Relaxed structures from a DFT study of CH2C adsorbed on Al/Ni-terminated NiAl(110)

They can include metastable forms and reference structures, such as a clean host or a free molecule. Learned potentials proposed many of the starting structures, and made any amorphous part.

A slab (Al32C2H2Ni32), relaxed in rev-vdW-DF2 with the first 32 atoms held:
68
Lattice="9.9787 0 0 -3.3262 9.408 0 0 0 22.5" pbc="T T F"
Ni 0 0 6
Al 2.495 0 6
Ni 4.989 0 6
Al 7.484 0 6
Al -0.832 2.352 6
Ni 1.663 2.352 6
Al 4.158 2.352 6
Ni 6.652 2.352 6
Ni -1.663 4.704 6
Al 0.832 4.704 6
Ni 3.326 4.704 6
Al 5.821 4.704 6
Al -2.495 7.056 6
Ni 0 7.056 6
Al 2.495 7.056 6
Ni 4.989 7.056 6
Al 0.832 1.176 8.037
Ni 3.326 1.176 8.037
Al 5.821 1.176 8.037
Ni 8.316 1.176 8.037
Ni 0 3.528 8.037
Al 2.495 3.528 8.037
Ni 4.989 3.528 8.037
Al 7.484 3.528 8.037
Al -0.832 5.88 8.037
Ni 1.663 5.88 8.037
Al 4.158 5.88 8.037
Ni 6.653 5.88 8.037
Ni -1.663 8.232 8.037
Al 0.832 8.232 8.037
Ni 3.326 8.232 8.037
Al 5.821 8.232 8.037
Ni 9.962 0.012 10.02
Ni 1.637 2.348 10.016
Al 9.133 2.361 10.039
Ni 8.313 4.706 10.033
Ni 0.017 7.044 10.02
Al 2.508 7.045 10.039
Ni 4.992 7.055 10.032
Al -0.839 9.398 10.043
Ni 1.667 9.382 10.015
Al 7.479 0.012 10.055
Al 4.142 2.33 10.056
Ni 6.636 2.394 10.08
Al 0.844 4.704 10.055
Ni 3.371 4.702 10.079
Al 5.827 4.712 10.107
Al 7.482 7.053 10.084
Ni 3.28 1.111 11.981
Ni 8.292 1.236 11.979
Ni -0.033 3.53 11.966
Ni 1.727 5.878 11.979
Ni 3.339 8.202 11.965
Ni -1.641 8.264 11.991
Al 5.812 1.099 12.14
Ni 4.831 3.305 12.128
Al 2.425 3.494 12.14
Al 7.475 3.605 12.149
Al 4.233 5.897 12.148
Al 0.811 1.184 12.172
Al -0.749 5.907 12.162
Ni 6.808 6.1 12.235
Al 0.846 8.215 12.172
Al 5.819 8.319 12.162
C 5.825 4.709 13.072
C 5.275 3.935 14.113
H 5.87 3.193 14.659
H 4.377 4.254 14.657

A slab (Al32C2H2Ni32), relaxed in rev-vdW-DF2 with the first 32 atoms held:
68
Lattice="9.9787 0 0 -3.3262 9.408 0 0 0 22.5" pbc="T T F"
Ni 0 0 6
Al 2.495 0 6
Ni 4.989 0 6
Al 7.484 0 6
Al -0.832 2.352 6
Ni 1.663 2.352 6
Al 4.158 2.352 6
Ni 6.652 2.352 6
Ni -1.663 4.704 6
Al 0.832 4.704 6
Ni 3.326 4.704 6
Al 5.821 4.704 6
Al -2.495 7.056 6
Ni 0 7.056 6
Al 2.495 7.056 6
Ni 4.989 7.056 6
Al 0.832 1.176 8.037
Ni 3.326 1.176 8.037
Al 5.821 1.176 8.037
Ni 8.316 1.176 8.037
Ni 0 3.528 8.037
Al 2.495 3.528 8.037
Ni 4.989 3.528 8.037
Al 7.484 3.528 8.037
Al -0.832 5.88 8.037
Ni 1.663 5.88 8.037
Al 4.158 5.88 8.037
Ni 6.653 5.88 8.037
Ni -1.663 8.232 8.037
Al 0.832 8.232 8.037
Ni 3.326 8.232 8.037
Al 5.821 8.232 8.037
Al -0.828 2.349 10.044
Al 4.17 2.376 10.018
Ni 6.666 2.355 10.017
Ni 3.307 4.722 10.025
Al 5.815 4.708 10.036
Ni 8.318 4.69 10.017
Al 7.465 7.037 10.018
Al 2.482 7.065 10.045
Ni 4.966 7.068 10.025
Ni 0.014 0.009 10.059
Al 2.495 0 10.113
Al 7.481 0.011 10.06
Ni 1.659 2.336 10.059
Al 0.82 4.703 10.06
Ni -0.006 7.086 10.086
Ni 1.633 9.404 10.086
Ni 8.352 1.195 11.985
Ni 3.418 1.407 12.044
Ni -0.005 3.488 11.985
Ni 4.993 3.568 11.961
Ni 1.645 5.905 11.974
Ni 6.617 5.863 11.961
Ni -1.85 8.069 12.044
Ni 3.296 8.241 11.974
Al 5.866 1.212 12.144
Al -0.851 5.825 12.144
Al 0.88 1.142 12.201
Al 7.477 3.533 12.165
Al 2.476 3.61 12.176
Al 4.14 5.893 12.171
Al 0.841 8.226 12.247
Al 5.738 8.223 12.176
C -0.818 9.399 13.033
C -0.151 8.926 14.174
H 3.889 0.149 14.721
H -0.507 8.043 14.721

A slab (Al32C2H2Ni32), relaxed in rev-vdW-DF2 with the first 32 atoms held:
68
Lattice="9.9787 0 0 -3.3262 9.408 0 0 0 22.5" pbc="T T F"
Ni 0 0 6
Al 2.495 0 6
Ni 4.989 0 6
Al 7.484 0 6
Al -0.832 2.352 6
Ni 1.663 2.352 6
Al 4.158 2.352 6
Ni 6.652 2.352 6
Ni -1.663 4.704 6
Al 0.832 4.704 6
Ni 3.326 4.704 6
Al 5.821 4.704 6
Al -2.495 7.056 6
Ni 0 7.056 6
Al 2.495 7.056 6
Ni 4.989 7.056 6
Al 0.832 1.176 8.037
Ni 3.326 1.176 8.037
Al 5.821 1.176 8.037
Ni 8.316 1.176 8.037
Ni 0 3.528 8.037
Al 2.495 3.528 8.037
Ni 4.989 3.528 8.037
Al 7.484 3.528 8.037
Al -0.832 5.88 8.037
Ni 1.663 5.88 8.037
Al 4.158 5.88 8.037
Ni 6.653 5.88 8.037
Ni -1.663 8.232 8.037
Al 0.832 8.232 8.037
Ni 3.326 8.232 8.037
Al 5.821 8.232 8.037
Al 4.156 2.342 10.042
Al 9.145 2.353 10.014
Ni 3.326 4.695 10.041
Ni 0.008 7.049 10.035
Al -2.487 7.061 10.042
Ni 4.998 7.059 10.041
Ni 1.672 9.403 10.035
Ni -0.005 0.019 10.055
Al 7.49 0.005 10.068
Ni 1.644 2.35 10.055
Ni 6.669 2.372 10.06
Al 0.829 4.697 10.068
Al 5.81 4.712 10.058
Ni 8.303 4.682 10.06
Al 2.502 7.051 10.053
Al -0.819 9.399 10.055
Ni 3.367 1.161 11.985
Ni 8.428 1.223 12.03
Ni -0.006 3.406 12.029
Ni 4.953 3.505 11.967
Ni 1.682 5.885 11.977
Ni 6.662 5.922 11.967
Ni -1.635 8.199 11.985
Ni 3.328 8.213 11.977
Al 5.855 1.164 12.132
Al -0.808 5.852 12.131
Al 0.933 1.105 12.175
Al 2.489 3.517 12.164
Al 7.369 3.61 12.233
Al 4.165 5.875 12.166
Al 0.852 8.218 12.17
Al 5.829 8.242 12.164
C 8.835 2.574 13.318
C 8.275 2.973 14.497
H 7.542 2.355 15.03
H -1.363 3.872 15.028
